Relaxed point defects in Y7Pt3 (P63mc)

Each is one defect in a periodic cell, named by the atoms that it adds and removes. Nearby atoms may have rearranged, and its site needn't be the most stable one. Unless it was free, the lattice is the bulk crystal's, which may come from another functional.

One interstitial H atom (HPt12Y28, net moment 8.6 μB), relaxed in r2SCAN with the lattice free:
41
Lattice="4.9539 8.5758 -0.0034 -4.9651 8.5822 -0.0294 0.0333 -0.0241 12.6912" pbc="T T T"
Y -0.009 5.711 0.239
Y -0.024 9.249 0.309
Y -1.906 12.529 0.305
Y 1.875 12.508 0.312
Y -0.012 2.157 1.434
Y -3.071 7.475 1.448
Y 3.067 7.476 1.424
Pt -2.168 10.212 1.926
Pt 2.116 10.178 1.947
Pt -0.021 13.897 1.93
Y -0.025 11.433 3.407
Y -1.896 4.613 3.473
Y 1.872 4.625 3.505
Y -0.001 7.895 3.484
Y 3.059 9.64 4.597
Y -3.094 9.679 4.589
Y -0.005 14.977 4.585
Pt -2.176 6.971 5.018
Pt -0.052 3.253 5.143
Pt 2.13 6.934 5.158
Y -0.032 5.746 6.591
Y -1.881 12.58 6.637
Y -0.054 9.267 6.672
Y 1.906 12.492 6.653
Y -0.012 2.156 7.778
Y -2.965 7.489 7.772
H -0.69 7.476 7.797
Y 3.153 7.473 7.779
Pt 2.114 10.137 8.296
Pt -2.206 10.333 8.304
Pt 0.069 13.906 8.263
Y 0.04 7.852 9.815
Y 0.002 11.42 9.756
Y -1.894 4.58 9.851
Y 1.903 4.571 9.853
Y -3.057 9.635 10.939
Y 3.084 9.614 10.949
Y 0.045 14.943 10.938
Pt -2.106 6.933 11.448
Pt -0.002 3.21 11.48
Pt 2.183 6.901 11.466
